Relaxed structures from a DFT study of a Ge dangling bond (backed by two Ge and one Si) near the interface of SiO2 on relaxed Si0.25Ge0.75(001)

They can include metastable forms and reference structures, such as a clean host or a free molecule. Learned potentials proposed many of the starting structures, and made any amorphous part.

A reaction's end (Ge70H5O72Si66, net moment 1 μB), relaxed in r2SCAN:
213
Lattice="11.2212 0 0 0 11.2212 0 0.0683 0.5976 30.4881" pbc="T T T"
O 10.548 5.559 0.097
O 11.149 0.32 0.35
O 5.402 9.313 0.441
O 3.588 11.133 0.433
Ge 6.695 1.23 0.502
Ge 1.659 7.421 0.478
Si 4.787 4.828 0.718
Si 6.68 6.379 0.722
Si 0.982 1.489 0.811
Si 10.087 10.382 0.822
Si 9.627 4.479 0.892
Si 5.894 8.381 1.703
Si 2.774 0.379 1.812
Ge 5.669 2.957 1.945
Ge 2.903 5.826 1.871
Ge 8.351 0.214 2.022
Ge 0.098 8.65 1.958
Ge 11.061 3.039 2.108
Ge 8.309 5.748 2.322
Ge 4.175 1.601 3.333
Ge 1.46 4.413 3.333
Ge 4.304 7.276 3.277
Ge 7.051 9.831 3.312
Ge 1.587 10.03 3.309
Ge 9.863 7.272 3.415
Ge 9.72 1.603 3.52
Ge 7.012 4.203 3.601
Ge 0.045 0.14 4.745
Si 2.92 8.629 4.741
Ge 5.595 11.311 4.687
Si 2.828 3.011 4.758
Ge 0.032 5.79 4.776
Ge 5.568 5.76 4.794
Si 8.481 8.618 4.818
Si 8.442 2.946 4.99
Ge 1.439 1.6 6.136
Ge 1.477 7.228 6.12
Ge 7.065 7.179 6.144
Ge 7.002 1.492 6.19
Si 4.177 4.369 6.173
Si 9.863 4.387 6.205
Si 4.234 9.979 6.155
Si 9.86 9.983 6.167
Ge 2.85 0.162 7.545
Ge 5.636 8.6 7.542
Ge 0.03 2.988 7.572
Ge 5.592 2.965 7.551
Ge 2.821 5.777 7.563
Ge 8.461 5.771 7.578
Ge 0.032 8.599 7.557
Ge 8.467 11.347 7.58
Ge 4.208 1.583 9.011
Ge 9.843 1.577 8.994
Ge 7.052 4.337 8.983
Ge 1.44 4.364 9.006
Ge 4.226 7.199 8.975
Ge 9.835 7.201 9.004
Ge 1.456 9.977 8.998
Ge 7.056 9.956 9.001
Si 2.847 2.999 10.399
Si 8.471 2.972 10.382
Ge 11.216 5.743 10.404
Ge 5.612 5.755 10.375
Si 2.859 8.588 10.39
Si 8.438 8.591 10.394
Ge 0.027 11.377 10.414
Ge 5.64 11.381 10.404
Si 9.809 9.963 11.741
Ge 1.466 1.613 11.797
Ge 7.085 1.602 11.79
Si 9.821 4.33 11.778
Si 4.215 4.37 11.768
Ge 1.453 7.159 11.757
Ge 7.032 7.183 11.767
Si 4.24 9.964 11.756
Ge 8.424 5.725 13.143
Ge 11.183 8.545 13.088
Ge 11.244 3.009 13.216
Ge 5.658 3.056 13.161
Ge 2.828 5.718 13.204
Ge 5.59 8.573 13.187
Ge 2.908 11.388 13.151
Ge 8.486 11.368 13.184
Ge 1.393 9.959 14.418
Ge 4.342 1.609 14.579
Ge 9.845 1.602 14.635
Ge 9.836 7.088 14.552
Ge 4.143 7.188 14.634
Ge 7.087 9.921 14.578
Ge 1.45 4.343 14.727
Ge 7 4.463 14.683
Si 8.51 8.527 15.93
Si 2.666 8.596 15.916
Si 2.886 2.874 16.048
Si 8.431 3.022 15.985
Ge 0.085 11.347 15.955
Ge 5.76 11.368 15.997
Ge 11.243 5.818 16.135
Ge 5.567 5.922 16.143
Ge 3.774 10.37 17.03
Si 2.044 0.86 17.127
Si 10.314 9.509 17.108
Si 7.221 1.551 17.337
Si 0.84 7.835 17.256
Si 4.271 4.299 17.386
Si 7.063 7.389 17.43
Ge 9.906 4.208 17.49
H 10.927 3.164 17.968
O 8.43 0.898 18.275
O 7.744 6.276 18.394
Si 5.558 2.669 18.543
O 3.308 5.082 18.511
O 6.496 8.551 18.462
H 3.976 10.014 18.5
O 9.893 9.93 18.649
O 1.867 0.804 18.788
O 1.034 7.71 18.907
O 4.374 1.611 18.976
Si 8.89 5.506 19.232
Si 9.015 11.081 19.372
Si 2.937 1.588 19.721
O 0.901 5.225 19.662
Si 2.391 4.627 19.769
O 9.953 6.617 19.774
O 2.284 3.044 19.854
O 6.238 3.176 19.925
Si 0.334 6.712 19.974
Si 6.661 9.162 19.957
O 7.712 10.383 20.043
O 9.981 0.617 20.453
O 8.165 4.836 20.527
O 5.218 9.693 20.5
Si 6.718 4.271 20.993
O 5.59 5.431 21.036
O 7.157 8.008 21.002
O 3.2 0.995 21.185
O 2.992 5.119 21.175
O 3.971 7.51 21.268
O 0.676 7.166 21.481
Si 4.233 5.978 21.708
Si 4.426 8.989 21.738
Si 10.568 11.465 21.929
O 3.135 9.827 22.205
O 10.053 9.952 22.152
O 0.956 11.447 22.175
O 6.848 3.509 22.398
Si 2.564 11.342 22.375
Si 6.945 7.985 22.613
O 5.543 8.772 22.922
O 9.919 1.245 23.012
Si 0.52 6.914 23.067
O 6.909 6.468 23.159
O 4.241 5.833 23.32
O 11.039 5.495 23.386
O 8.155 8.675 23.384
Si 9.673 9.15 23.49
O 10.768 8.01 23.723
O 3.098 0.649 23.809
O 1.95 7.006 23.798
Si 6.577 3.052 23.917
O 5.19 2.247 24.067
O 7.721 1.99 24.333
Si 9.333 1.96 24.334
O 9.835 3.472 24.328
Si 3.221 6.304 24.49
Si 10.144 5.002 24.64
Si 7.189 5.925 24.666
O 6.596 4.418 24.813
O 8.792 5.865 24.842
O 9.685 10.095 24.765
Si 4.083 1.384 24.869
O 2.796 5.004 25.335
O 3.938 7.38 25.453
O 9.831 1.238 25.698
O 3.183 2.43 25.702
O 6.534 6.991 25.71
O 4.767 11.577 25.935
O 10.981 5.122 26.01
Si 10.242 10.925 25.991
O 0.634 10.791 26.11
Si 3.213 3.875 26.402
Si 5.2 7.592 26.445
O 5.233 9.16 26.87
O 4.651 4.194 27.064
Si 4.522 10.588 27.211
H 7.483 1.649 27.261
O 9.591 10.312 27.343
O 2.916 10.433 27.375
Si 1.436 11.029 27.504
H 7.178 2.253 27.568
O 2.18 3.855 27.619
Si 10.728 5.067 27.597
O 1.34 1.38 27.826
O 5.019 6.713 27.794
O 9.219 5.563 27.942
O 10.943 3.551 28.169
Si 5.231 5.159 28.218
O 6.789 4.739 28.344
O 0.57 6.096 28.273
Si 1.185 2.871 28.398
O 5.052 11.181 28.643
Si 10.3 9.759 28.689
O 0.643 10.223 28.666
O 10.329 8.159 28.864
Si 8.066 5.409 29.063
Si 0.162 7.081 29.499
O 4.506 4.966 29.651
O 7.537 6.814 29.73
O 9.496 10.401 29.928
O 1.58 2.853 29.958
O 8.66 4.448 30.249
Si 5.119 11.36 30.278
H 2.732 9.037 30.429

A reaction's end (Ge70H5O72Si66, net moment 1 μB), relaxed in r2SCAN under constraints:
213
Lattice="11.2212 0 0 0 11.2212 0 0.0683 0.5976 30.4881" pbc="T T T"
O 10.581 5.563 0.106
O 11.144 0.32 0.353
O 3.58 11.126 0.442
Ge 6.68 1.176 0.502
Ge 1.676 7.425 0.482
O 5.377 9.301 0.462
Si 4.8 4.82 0.712
Si 6.686 6.382 0.723
Si 0.977 1.489 0.813
Si 10.088 10.376 0.825
Si 9.641 4.494 0.892
Si 5.889 8.372 1.717
Si 2.768 0.379 1.82
Ge 5.675 2.939 1.929
Ge 2.912 5.817 1.869
Ge 8.349 0.19 2.031
Ge 0.104 8.647 1.958
Ge 11.057 3.038 2.109
Ge 8.315 5.752 2.322
Ge 4.179 1.605 3.329
Ge 1.462 4.409 3.331
Ge 4.304 7.265 3.283
Ge 7.052 9.822 3.322
Ge 1.586 10.028 3.314
Ge 9.867 7.274 3.419
Ge 9.716 1.598 3.518
Ge 7.018 4.194 3.589
Ge 0.042 0.137 4.746
Si 2.92 8.624 4.744
Ge 5.593 11.308 4.689
Si 2.833 3.008 4.755
Ge 5.573 5.747 4.791
Ge 0.035 5.787 4.776
Si 8.483 8.614 4.823
Si 8.442 2.942 4.989
Ge 1.442 1.597 6.133
Ge 1.478 7.225 6.123
Ge 7.067 7.17 6.143
Ge 7.001 1.489 6.19
Si 4.18 4.365 6.173
Si 9.865 4.383 6.203
Si 4.235 9.974 6.156
Si 9.861 9.981 6.171
Ge 2.85 0.158 7.545
Ge 5.638 8.595 7.54
Ge 0.034 2.985 7.57
Ge 5.593 2.961 7.553
Ge 2.824 5.774 7.563
Ge 8.463 5.766 7.578
Ge 0.033 8.596 7.559
Ge 8.467 11.346 7.581
Ge 4.208 1.579 9.012
Ge 9.845 1.576 8.993
Ge 7.054 4.334 8.983
Ge 1.442 4.362 9.005
Ge 4.228 7.197 8.976
Ge 9.836 7.198 9.005
Ge 1.457 9.974 8.999
Ge 7.057 9.953 9
Si 2.848 2.996 10.399
Si 8.473 2.97 10.382
Ge 11.218 5.74 10.404
Ge 5.614 5.752 10.376
Si 2.86 8.586 10.391
Si 8.438 8.588 10.394
Ge 0.027 11.375 10.415
Ge 5.641 11.377 10.404
Si 9.81 9.961 11.741
Ge 1.466 1.611 11.797
Ge 7.086 1.599 11.79
Si 9.822 4.328 11.779
Si 4.216 4.367 11.768
Ge 1.454 7.157 11.757
Ge 7.033 7.181 11.768
Si 4.241 9.962 11.757
Ge 8.425 5.723 13.145
Ge 11.184 8.543 13.088
Ge 11.244 3.007 13.217
Ge 5.659 3.054 13.161
Ge 2.828 5.715 13.204
Ge 5.591 8.571 13.188
Ge 2.909 11.386 13.152
Ge 8.487 11.365 13.184
Ge 1.393 9.958 14.419
Ge 4.343 1.607 14.579
Ge 9.845 1.6 14.636
Ge 9.837 7.087 14.553
Ge 4.143 7.186 14.634
Ge 7.088 9.919 14.579
Ge 1.451 4.341 14.728
Ge 7.001 4.46 14.683
Si 8.512 8.526 15.932
Si 2.667 8.594 15.916
Si 2.887 2.871 16.048
Si 8.432 3.02 15.986
Ge 0.086 11.346 15.955
Ge 5.761 11.366 15.998
Ge 11.244 5.817 16.136
Ge 5.567 5.92 16.143
Ge 3.774 10.367 17.031
Si 2.045 0.858 17.127
Si 10.315 9.509 17.11
Si 7.221 1.55 17.339
Si 0.84 7.834 17.257
Si 4.271 4.298 17.386
Si 7.063 7.388 17.43
Ge 9.906 4.207 17.49
H 10.926 3.163 17.971
O 8.43 0.899 18.279
O 7.742 6.274 18.395
Si 5.558 2.668 18.545
O 3.307 5.081 18.509
O 6.496 8.55 18.461
H 3.975 10.01 18.5
O 9.896 9.933 18.651
O 1.869 0.801 18.789
O 1.036 7.709 18.907
O 4.374 1.609 18.979
Si 8.889 5.506 19.232
Si 9.016 11.082 19.375
Si 2.937 1.587 19.723
O 0.9 5.225 19.662
Si 2.389 4.626 19.768
O 9.953 6.617 19.772
O 2.282 3.043 19.852
O 6.239 3.175 19.927
Si 0.333 6.711 19.974
Si 6.66 9.161 19.956
O 7.712 10.382 20.043
O 9.978 0.619 20.459
O 8.166 4.835 20.528
O 5.217 9.693 20.499
Si 6.718 4.271 20.994
O 5.59 5.431 21.037
O 7.156 8.006 21.001
O 3.198 0.997 21.188
O 2.992 5.118 21.173
O 3.97 7.51 21.267
O 0.674 7.167 21.481
Si 4.232 5.977 21.707
Si 4.424 8.989 21.736
Si 10.566 11.468 21.935
O 3.133 9.827 22.204
O 10.053 9.955 22.157
O 0.955 11.451 22.18
O 6.849 3.51 22.399
Si 2.563 11.343 22.377
Si 6.943 7.985 22.611
O 5.541 8.772 22.921
O 9.917 1.248 23.02
Si 0.515 6.912 23.065
O 6.909 6.468 23.157
O 4.239 5.832 23.319
O 11.03 5.494 23.38
O 8.153 8.675 23.382
Si 9.671 9.15 23.493
O 10.765 8.009 23.723
O 3.1 0.646 23.813
O 1.944 7.001 23.798
Si 6.575 3.055 23.918
O 5.189 2.248 24.067
O 7.719 1.997 24.34
Si 9.332 1.961 24.344
O 9.839 3.471 24.346
Si 3.219 6.304 24.488
Si 10.144 5.005 24.642
Si 7.187 5.928 24.666
O 6.592 4.421 24.812
O 8.789 5.864 24.844
O 9.678 10.092 24.77
Si 4.083 1.385 24.872
O 2.8 5.008 25.341
O 3.935 7.387 25.445
O 9.822 1.236 25.708
O 3.182 2.432 25.701
O 6.532 6.995 25.707
O 4.769 11.584 25.942
O 10.989 5.14 26.006
Si 10.234 10.922 25.997
O 0.627 10.791 26.112
Si 3.22 3.876 26.404
Si 5.195 7.596 26.44
O 5.228 9.162 26.868
O 4.662 4.191 27.059
Si 4.519 10.589 27.213
H 7.147 1.977 27.316
O 9.589 10.304 27.348
O 2.912 10.44 27.372
Si 1.431 11.036 27.503
O 2.192 3.857 27.626
Si 10.741 5.085 27.593
O 1.333 1.387 27.82
O 5.011 6.713 27.787
O 9.236 5.592 27.939
O 10.948 3.567 28.163
Si 5.243 5.161 28.208
O 6.808 4.763 28.327
O 0.588 6.107 28.271
Si 1.186 2.878 28.398
Si 10.302 9.759 28.694
O 0.642 10.232 28.67
O 5.047 11.171 28.651
O 10.341 8.161 28.874
Si 8.078 5.438 29.055
Si 0.183 7.087 29.502
O 4.524 4.961 29.644
H 7.436 2.321 29.744
O 7.54 6.837 29.728
O 9.494 10.4 29.932
O 1.576 2.851 29.958
O 8.675 4.481 30.242
Si 5.105 11.343 30.288
H 2.75 9.045 30.442

A reaction's end (Ge70H5O72Si66, net moment 1 μB), relaxed in r2SCAN:
213
Lattice="11.2212 0 0 0 11.2212 0 0.0683 0.5976 30.4881" pbc="T T T"
O 10.556 5.557 0.107
O 11.156 0.318 0.36
O 3.595 11.132 0.442
Ge 6.701 1.229 0.512
Ge 1.666 7.42 0.488
O 5.408 9.312 0.451
Si 4.794 4.827 0.727
Si 6.687 6.378 0.731
Si 0.988 1.488 0.82
Si 10.093 10.38 0.832
Si 9.634 4.478 0.902
Si 5.901 8.38 1.713
Si 2.78 0.378 1.821
Ge 2.909 5.825 1.881
Ge 8.357 0.212 2.032
Ge 5.676 2.956 1.955
Ge 0.105 8.649 1.967
Ge 11.067 3.038 2.118
Ge 8.316 5.746 2.331
Ge 4.181 1.6 3.342
Ge 1.467 4.412 3.342
Ge 4.311 7.275 3.286
Ge 7.058 9.83 3.322
Ge 1.594 10.029 3.318
Ge 9.869 7.271 3.425
Ge 9.726 1.602 3.53
Ge 7.019 4.202 3.611
Ge 5.601 11.31 4.697
Ge 0.051 0.139 4.755
Si 2.835 3.01 4.767
Ge 0.039 5.788 4.786
Ge 5.575 5.758 4.804
Si 2.927 8.628 4.751
Si 8.488 8.617 4.827
Si 8.448 2.944 5
Ge 1.446 1.599 6.146
Ge 1.484 7.227 6.13
Ge 7.008 1.49 6.2
Si 4.184 4.368 6.182
Si 9.87 4.385 6.214
Ge 7.072 7.178 6.153
Si 4.241 9.977 6.165
Si 9.867 9.982 6.177
Ge 2.857 0.161 7.554
Ge 0.037 2.987 7.582
Ge 5.598 2.963 7.561
Ge 2.828 5.776 7.572
Ge 8.468 5.77 7.587
Ge 0.039 8.597 7.567
Ge 5.642 8.599 7.551
Ge 8.474 11.345 7.589
Ge 4.215 1.581 9.021
Ge 9.85 1.576 9.003
Ge 7.059 4.336 8.992
Ge 1.447 4.363 9.015
Ge 4.233 7.198 8.985
Ge 9.842 7.2 9.014
Ge 1.463 9.976 9.008
Ge 7.063 9.955 9.01
Si 2.854 2.997 10.409
Si 8.477 2.971 10.391
Ge 11.223 5.742 10.414
Ge 5.619 5.754 10.385
Si 2.866 8.587 10.399
Si 8.444 8.59 10.403
Ge 0.034 11.376 10.423
Ge 5.647 11.379 10.414
Ge 1.472 1.612 11.806
Ge 7.092 1.601 11.8
Si 9.828 4.329 11.788
Si 4.222 4.368 11.777
Ge 1.46 7.158 11.766
Ge 7.039 7.181 11.777
Si 4.247 9.963 11.766
Si 9.816 9.962 11.75
Ge 11.19 8.544 13.098
Ge 0.029 3.008 13.226
Ge 5.665 3.055 13.171
Ge 2.834 5.716 13.213
Ge 8.43 5.724 13.153
Ge 5.596 8.572 13.196
Ge 2.915 11.387 13.161
Ge 8.493 11.366 13.193
Ge 1.399 9.958 14.428
Ge 4.348 1.607 14.588
Ge 9.851 1.6 14.645
Ge 9.843 7.087 14.561
Ge 4.149 7.186 14.643
Ge 7.094 9.919 14.587
Ge 1.456 4.341 14.737
Ge 7.007 4.461 14.693
Si 8.517 8.525 15.939
Si 2.673 8.595 15.925
Si 8.438 3.021 15.995
Ge 0.092 11.346 15.964
Ge 5.766 11.366 16.006
Si 2.893 2.872 16.057
Ge 11.25 5.816 16.144
Ge 5.573 5.92 16.153
Ge 3.78 10.368 17.039
Si 2.05 0.858 17.136
Si 10.32 9.507 17.117
Si 7.227 1.55 17.346
Si 0.846 7.833 17.266
Si 4.277 4.297 17.395
Si 7.07 7.388 17.439
Ge 9.912 4.207 17.499
H 10.933 3.163 17.978
O 8.436 0.897 18.285
O 7.75 6.274 18.403
O 3.315 5.081 18.52
O 6.502 8.549 18.471
H 3.982 10.012 18.509
Si 5.564 2.668 18.553
O 9.9 9.929 18.658
O 1.874 0.802 18.797
O 1.041 7.708 18.916
O 4.38 1.609 18.986
Si 8.896 5.505 19.241
Si 9.021 11.079 19.382
Si 2.944 1.586 19.731
O 0.908 5.224 19.671
Si 2.397 4.625 19.778
O 9.96 6.616 19.783
O 2.29 3.042 19.863
O 6.245 3.174 19.935
Si 0.341 6.71 19.983
Si 6.667 9.16 19.966
O 7.718 10.382 20.052
O 9.987 0.615 20.463
O 8.172 4.834 20.537
O 5.224 9.692 20.509
Si 6.724 4.27 21.002
O 5.596 5.43 21.045
O 7.163 8.006 21.011
O 3.206 0.993 21.194
O 2.998 5.117 21.184
O 3.977 7.509 21.277
O 0.683 7.165 21.491
Si 4.239 5.976 21.717
Si 4.432 8.987 21.747
Si 10.574 11.463 21.938
O 3.141 9.825 22.214
O 10.059 9.95 22.162
O 0.962 11.446 22.185
O 6.854 3.508 22.407
Si 2.57 11.34 22.384
Si 6.95 7.983 22.622
O 5.548 8.77 22.931
O 9.924 1.243 23.021
Si 0.526 6.912 23.075
O 6.915 6.467 23.168
O 4.247 5.831 23.328
O 11.045 5.493 23.394
O 8.16 8.673 23.393
Si 9.679 9.148 23.5
O 10.773 8.007 23.731
O 3.104 0.647 23.819
O 1.955 7.004 23.807
Si 6.583 3.051 23.927
O 5.197 2.244 24.077
O 7.728 1.99 24.343
Si 9.34 1.958 24.344
O 9.844 3.469 24.34
Si 3.227 6.302 24.499
Si 10.151 5 24.649
Si 7.195 5.924 24.675
O 6.601 4.416 24.822
O 8.797 5.862 24.85
O 9.691 10.091 24.775
Si 4.09 1.382 24.879
O 2.803 5.003 25.345
O 3.945 7.38 25.461
O 9.837 1.235 25.708
O 3.19 2.428 25.71
O 6.541 6.99 25.719
O 4.773 11.576 25.945
O 10.988 5.124 26.019
Si 10.248 10.922 26.001
O 0.64 10.789 26.12
Si 3.22 3.873 26.411
Si 5.206 7.591 26.454
O 5.239 9.158 26.879
O 4.658 4.191 27.073
Si 4.529 10.586 27.221
H 7.533 1.632 27.306
O 9.598 10.31 27.353
O 2.922 10.431 27.385
Si 1.442 11.028 27.514
H 7.198 2.236 27.582
O 2.187 3.853 27.628
Si 10.735 5.067 27.605
O 1.346 1.378 27.835
O 5.024 6.71 27.802
O 9.226 5.563 27.952
O 10.949 3.55 28.176
Si 5.238 5.157 28.226
O 0.577 6.095 28.283
Si 1.19 2.87 28.407
O 6.796 4.737 28.352
Si 10.307 9.757 28.699
O 0.649 10.222 28.677
O 5.059 11.179 28.653
O 10.336 8.158 28.875
Si 8.073 5.408 29.072
Si 0.169 7.079 29.509
O 4.513 4.965 29.661
O 7.543 6.813 29.74
O 9.502 10.4 29.939
O 1.585 2.852 29.967
O 8.667 4.447 30.258
Si 5.125 11.358 30.288
H 2.74 9.036 30.439

A reaction's end (Ge70H5O72Si66, net moment 1 μB), relaxed in r2SCAN:
213
Lattice="11.2212 0 0 0 11.2212 0 0.0683 0.5976 30.4881" pbc="T T T"
O 10.574 5.564 0.118
O 5.551 9.336 0.255
O 11.166 0.338 0.395
Ge 6.695 1.214 0.508
Ge 1.671 7.439 0.488
O 3.644 11.061 0.478
Si 4.766 4.793 0.714
Si 6.638 6.306 0.709
Si 1.019 1.493 0.834
Si 10.083 10.405 0.824
Si 9.647 4.479 0.899
H 7.937 8.744 0.851
Si 6.521 8.546 1.31
Si 2.8 0.347 1.823
Ge 2.917 5.841 1.879
Ge 5.661 2.937 1.951
Ge 0.084 8.652 1.955
Ge 8.343 0.209 2.064
Ge 11.083 3.043 2.125
Ge 8.295 5.731 2.318
Ge 4.17 1.597 3.345
Ge 1.578 10.018 3.318
Ge 1.464 4.427 3.356
Ge 4.265 7.201 3.416
Ge 9.846 7.269 3.409
Ge 7.012 9.835 3.354
Ge 9.724 1.614 3.529
Ge 7.01 4.189 3.608
Ge 5.559 11.304 4.72
Ge 0.035 0.134 4.753
Si 2.826 3.006 4.768
Ge 0.015 5.793 4.787
Si 2.884 8.622 4.787
Si 8.467 8.613 4.821
Ge 5.575 5.714 4.854
Si 8.437 2.936 5.004
Ge 1.428 1.595 6.145
Ge 6.996 1.479 6.204
Si 4.166 4.336 6.215
Si 9.851 4.384 6.219
Ge 1.446 7.216 6.16
Ge 7.063 7.174 6.164
Si 4.208 9.971 6.188
Si 9.847 9.975 6.176
Ge 2.831 0.161 7.57
Ge 5.588 2.94 7.582
Ge 0.022 2.984 7.582
Ge 2.812 5.767 7.583
Ge 8.455 5.769 7.598
Ge 5.625 8.593 7.558
Ge 11.227 8.597 7.586
Ge 8.459 11.337 7.594
Ge 4.195 1.57 9.039
Ge 9.833 1.574 9.005
Ge 7.044 4.333 8.999
Ge 1.428 4.356 9.024
Ge 4.215 7.195 8.992
Ge 9.819 7.195 9.033
Ge 1.437 9.974 9.018
Ge 7.045 9.951 9.016
Si 2.837 2.994 10.418
Si 8.463 2.969 10.395
Ge 11.208 5.739 10.423
Ge 5.602 5.75 10.391
Si 2.847 8.586 10.405
Si 8.421 8.588 10.415
Ge 5.631 11.371 10.425
Ge 11.233 11.377 10.432
Ge 1.453 1.611 11.814
Ge 7.075 1.601 11.803
Si 9.811 4.327 11.794
Si 4.204 4.368 11.784
Ge 1.443 7.157 11.773
Ge 7.018 7.18 11.786
Si 4.227 9.96 11.774
Si 9.796 9.963 11.757
Ge 11.172 8.544 13.101
Ge 11.233 3.009 13.232
Ge 5.649 3.056 13.174
Ge 2.818 5.718 13.218
Ge 8.414 5.724 13.157
Ge 5.577 8.571 13.205
Ge 2.897 11.387 13.166
Ge 8.475 11.369 13.198
Ge 1.381 9.959 14.431
Ge 4.331 1.611 14.591
Ge 9.833 1.603 14.649
Ge 9.826 7.09 14.565
Ge 7.075 9.924 14.59
Ge 1.439 4.345 14.74
Ge 6.99 4.465 14.695
Ge 4.13 7.187 14.65
Si 8.501 8.532 15.94
Si 2.655 8.598 15.929
Si 8.422 3.028 15.997
Ge 0.073 11.349 15.965
Ge 5.748 11.371 16.009
Si 2.877 2.878 16.058
Ge 11.235 5.822 16.147
Ge 5.56 5.926 16.156
Ge 3.762 10.373 17.041
Si 2.032 0.864 17.131
Si 10.303 9.512 17.121
Si 7.21 1.557 17.345
Si 0.831 7.838 17.27
Si 4.263 4.304 17.396
Si 7.054 7.398 17.439
Ge 9.898 4.214 17.5
H 10.917 3.169 17.981
O 8.422 0.902 18.277
O 7.743 6.292 18.404
O 3.304 5.089 18.522
O 6.481 8.56 18.468
H 3.96 10.02 18.511
Si 5.549 2.675 18.552
O 9.88 9.934 18.662
O 1.854 0.812 18.792
O 1.029 7.715 18.919
O 4.364 1.614 18.976
Si 8.886 5.517 19.24
Si 9.002 11.089 19.379
Si 2.928 1.592 19.722
O 0.898 5.23 19.673
Si 2.387 4.631 19.781
O 9.951 6.622 19.79
O 2.278 3.049 19.86
O 6.22 3.186 19.936
Si 0.333 6.717 19.988
Si 6.646 9.172 19.962
O 7.695 10.396 20.047
O 9.964 0.631 20.457
O 8.157 4.842 20.529
O 5.202 9.702 20.507
Si 6.709 4.284 20.998
O 5.585 5.447 21.046
O 7.145 8.019 21.006
O 3.192 0.992 21.181
O 2.99 5.119 21.188
O 3.955 7.518 21.271
O 0.683 7.169 21.494
Si 4.225 5.989 21.718
Si 4.41 8.996 21.744
Si 10.552 11.475 21.931
O 10.052 9.954 22.14
O 3.118 9.833 22.213
O 0.941 11.466 22.175
O 6.851 3.525 22.402
Si 2.549 11.35 22.373
Si 6.936 7.998 22.617
O 5.529 8.777 22.927
O 9.893 1.246 23.018
Si 0.52 6.919 23.079
O 6.914 6.482 23.163
O 4.238 5.853 23.329
O 11.044 5.497 23.396
O 8.144 8.698 23.382
Si 9.668 9.158 23.481
O 10.753 8.011 23.72
O 3.082 0.67 23.8
O 1.944 7.02 23.821
Si 6.566 3.074 23.92
O 5.17 2.282 24.054
O 7.7 2.007 24.349
Si 9.313 1.967 24.341
O 9.825 3.476 24.329
Si 3.218 6.312 24.506
Si 10.145 5.003 24.647
Si 7.194 5.942 24.671
O 9.693 10.114 24.745
O 6.592 4.438 24.817
O 8.797 5.872 24.848
Si 4.078 1.398 24.853
O 2.791 5 25.333
O 3.939 7.375 25.482
O 9.805 1.247 25.708
O 3.182 2.424 25.715
O 6.543 7.013 25.712
O 4.786 11.574 25.884
O 10.988 5.114 26.015
Si 10.241 10.937 25.98
O 0.636 10.834 26.087
Si 3.215 3.876 26.403
Si 5.21 7.598 26.463
O 5.235 9.169 26.888
O 4.658 4.198 27.047
Si 4.528 10.613 27.177
O 9.609 10.287 27.321
O 2.922 10.452 27.325
Si 1.445 11.048 27.479
O 2.194 3.864 27.631
Si 10.737 5.076 27.603
O 1.345 1.39 27.838
O 5.055 6.703 27.807
O 9.22 5.557 27.933
O 10.961 3.568 28.193
Si 5.25 5.14 28.214
O 6.801 4.685 28.339
O 0.56 6.128 28.273
Si 1.2 2.881 28.415
O 0.672 10.214 28.633
O 5.028 11.282 28.585
Si 10.322 9.78 28.681
O 10.322 8.188 28.923
Si 8.074 5.37 29.056
Si 0.167 7.098 29.517
O 4.507 4.936 29.641
O 7.515 6.75 29.727
H 7.485 2.371 29.78
O 9.54 10.507 29.881
O 1.606 2.854 29.972
O 8.708 4.438 30.242
Si 5.15 11.392 30.224
H 2.743 9.059 30.447
